Relaxed structures: Pmmn Cu3Al(001) on Pmmn Cu3Ge(001)

1 cell of Cu3Al(001) on 1 of Cu3Ge(001), with [100] along [100]; the film is strained by +2.4% and −0.4% in the plane and −0.8% along its normal. The learned potential PET-MAD placed the film on the substrate, for up to three pairs of terminations. DFT then relaxed up to 6 Å on each side of the interface, with the rest of the substrate held and the rest of the film rigid, and the same atoms of each slab alone.

The interface (6 Al, 36 Cu and 6 Ge atoms), relaxed in r2SCAN+rVV10:
48
Lattice="4.1576 0 0 0 5.2182 0 0 0 38.4" pbc="T T F"
Cu 2.078 3.91 6.849
Cu 2.078 1.308 6.85
Ge 4.157 2.611 7.204
Cu 0.001 0.002 7.364
Ge 2.078 0 8.992
Cu 2.076 2.61 9
Cu 4.156 1.315 9.614
Cu 4.154 3.904 9.613
Cu 2.078 1.303 11.162
Cu 2.077 3.916 11.161
Ge 0 2.609 11.83
Cu 0 0 11.872
Ge 2.079 0 13.4
Cu 2.079 2.609 13.358
Cu 0 1.293 14.124
Cu 4.156 3.926 14.124
Cu 2.077 1.316 15.604
Cu 2.076 3.902 15.604
Ge 4.154 2.61 16.312
Cu 4.155 0 16.363
Ge 2.071 0.001 17.926
Cu 2.07 2.61 17.866
Cu 4.149 1.302 18.612
Cu 4.149 3.918 18.612
Cu 2.069 1.315 20.099
Cu 2.069 3.906 20.099
Cu 4.148 0.002 20.818
Al 4.148 2.611 20.826
Al 2.068 0.002 22.31
Cu 2.068 2.611 22.307
Cu 4.147 1.306 23.026
Cu 4.147 3.916 23.026
Cu 2.068 1.314 24.507
Cu 2.068 3.909 24.507
Cu 4.147 0.003 25.226
Al 4.146 2.611 25.235
Al 2.068 0.002 26.715
Cu 2.068 2.612 26.724
Cu 4.147 1.304 27.411
Cu 4.146 3.918 27.41
Cu 2.067 1.296 28.908
Cu 2.067 3.926 28.909
Cu 4.147 0.001 29.561
Al 4.148 2.612 29.571
Cu 2.068 2.61 31.128
Al 2.067 0.003 31.212
Cu 4.145 1.316 31.691
Cu 4.145 3.904 31.691

The strained slab of Pmmn Cu3Al(001) alone (6 Al and 18 Cu atoms), relaxed in r2SCAN+rVV10:
24
Lattice="4.1576 0 0 0 5.2182 0 0 0 25.6" pbc="T T F"
Cu 2.063 1.29 7.047
Cu 2.063 3.933 7.047
Cu 4.143 0.002 7.612
Al 4.143 2.611 7.555
Al 2.064 0.003 9.163
Cu 2.065 2.612 9.188
Cu 4.144 1.31 9.845
Cu 4.144 3.913 9.845
Cu 2.065 1.31 11.344
Cu 2.065 3.914 11.344
Cu 4.144 0.003 12.051
Al 4.144 2.612 12.061
Al 2.065 0.003 13.54
Cu 2.065 2.612 13.55
Cu 4.144 1.305 14.236
Cu 4.144 3.919 14.236
Cu 2.064 1.297 15.733
Cu 2.065 3.927 15.735
Cu 4.144 0.002 16.387
Al 4.146 2.612 16.397
Al 2.064 0.003 18.038
Cu 2.065 2.61 17.954
Cu 4.142 1.317 18.517
Cu 4.142 3.905 18.517

The interface (6 Al, 36 Cu and 6 Ge atoms), relaxed in r2SCAN+rVV10:
48
Lattice="4.1576 0 0 0 5.2182 0 0 0 38.4" pbc="T T F"
Ge 2.078 0.001 6.762
Cu 2.078 2.61 6.859
Cu 0 1.285 7.443
Cu 0 3.938 7.446
Cu 2.078 1.285 8.994
Cu 2.078 3.937 8.994
Cu 4.156 0.004 9.697
Ge 0.001 2.612 9.654
Cu 2.079 2.609 11.172
Ge 2.08 5.217 11.252
Cu 0 1.298 11.927
Cu 0 3.92 11.927
Cu 2.079 1.311 13.405
Cu 2.079 3.907 13.405
Ge 4.157 2.608 14.152
Cu 0 5.218 14.168
Cu 2.076 2.606 15.655
Ge 2.076 5.215 15.732
Cu 4.155 1.294 16.427
Cu 4.154 3.917 16.426
Cu 2.075 1.303 17.925
Cu 2.075 3.906 17.925
Ge 4.154 2.604 18.652
Cu 4.154 5.213 18.663
Cu 2.074 2.603 20.155
Al 2.074 5.212 20.197
Cu 4.153 1.296 20.888
Cu 4.153 3.91 20.888
Cu 2.074 1.312 22.369
Cu 2.074 3.895 22.369
Al 4.152 2.603 23.102
Cu 4.152 5.212 23.067
Cu 2.073 2.603 24.593
Al 2.073 5.212 24.568
Cu 4.153 1.297 25.306
Cu 4.152 3.909 25.305
Cu 2.073 1.3 26.775
Cu 2.074 3.906 26.776
Al 4.152 2.603 27.46
Cu 4.152 5.211 27.468
Cu 2.073 2.602 28.992
Al 2.073 5.212 28.975
Cu 4.153 1.299 29.633
Cu 4.151 3.905 29.633
Cu 2.074 1.292 31.2
Cu 2.074 3.908 31.201
Cu 4.154 5.21 31.75
Al 4.152 2.601 31.8

The strained slab of Pmmn Cu3Al(001) alone (6 Al and 18 Cu atoms), relaxed in r2SCAN+rVV10:
24
Lattice="4.1576 0 0 0 5.2182 0 0 0 25.6" pbc="T T F"
Al 2.071 5.21 7
Cu 2.071 2.601 7.077
Cu 4.15 1.286 7.608
Cu 4.15 3.916 7.608
Cu 2.072 1.292 9.176
Cu 2.072 3.911 9.177
Al 4.151 2.602 9.831
Cu 4.151 5.211 9.834
Cu 2.072 2.602 11.356
Al 2.072 5.211 11.351
Cu 4.151 1.296 12.064
Cu 4.15 3.908 12.063
Cu 2.072 1.299 13.533
Cu 2.072 3.905 13.534
Al 4.151 2.602 14.219
Cu 4.151 5.21 14.226
Al 2.072 5.212 15.734
Cu 2.072 2.601 15.75
Cu 4.151 1.298 16.391
Cu 4.15 3.905 16.391
Cu 2.073 1.291 17.958
Cu 2.073 3.908 17.959
Cu 4.152 5.209 18.508
Al 4.151 2.6 18.559

The interface (6 Al, 36 Cu and 6 Ge atoms), relaxed in r2SCAN+rVV10:
48
Lattice="4.1576 0 0 0 5.2182 0 0 0 38.4" pbc="T T F"
Ge 2.078 0.001 6.768
Cu 2.078 2.61 6.865
Cu 0 1.285 7.449
Cu 0 3.938 7.451
Cu 2.078 1.285 9
Cu 2.078 3.937 9
Cu 4.156 0.004 9.703
Ge 0.001 2.612 9.66
Cu 2.079 2.609 11.178
Ge 2.08 5.217 11.258
Cu 0 1.298 11.932
Cu 0 3.92 11.932
Cu 2.079 1.311 13.41
Cu 2.079 3.907 13.41
Ge 4.156 2.606 14.158
Cu 4.157 5.213 14.168
Cu 2.074 2.604 15.671
Ge 2.074 5.212 15.729
Cu 4.152 1.292 16.42
Cu 4.152 3.921 16.422
Cu 2.072 1.264 17.916
Cu 2.072 3.885 17.945
Ge 4.15 2.618 18.601
Cu 4.15 5.203 18.673
Cu 2.07 2.504 20.147
Cu 2.07 5.135 20.157
Al 4.149 1.181 20.945
Cu 4.149 3.818 20.861
Cu 2.069 1.203 22.391
Al 2.069 3.808 22.385
Cu 4.148 2.513 23.103
Cu 4.148 5.099 23.102
Cu 2.069 2.497 24.588
Cu 2.069 5.116 24.58
Al 4.147 1.198 25.309
Cu 4.147 3.807 25.3
Cu 2.069 1.198 26.798
Al 2.069 3.807 26.789
Cu 4.147 2.504 27.484
Cu 4.148 5.108 27.485
Cu 2.068 2.513 28.983
Cu 2.068 5.101 28.982
Al 4.149 1.198 29.645
Cu 4.148 3.806 29.635
Cu 2.068 1.196 31.203
Al 2.068 3.807 31.286
Cu 4.146 2.491 31.765
Cu 4.146 5.121 31.766
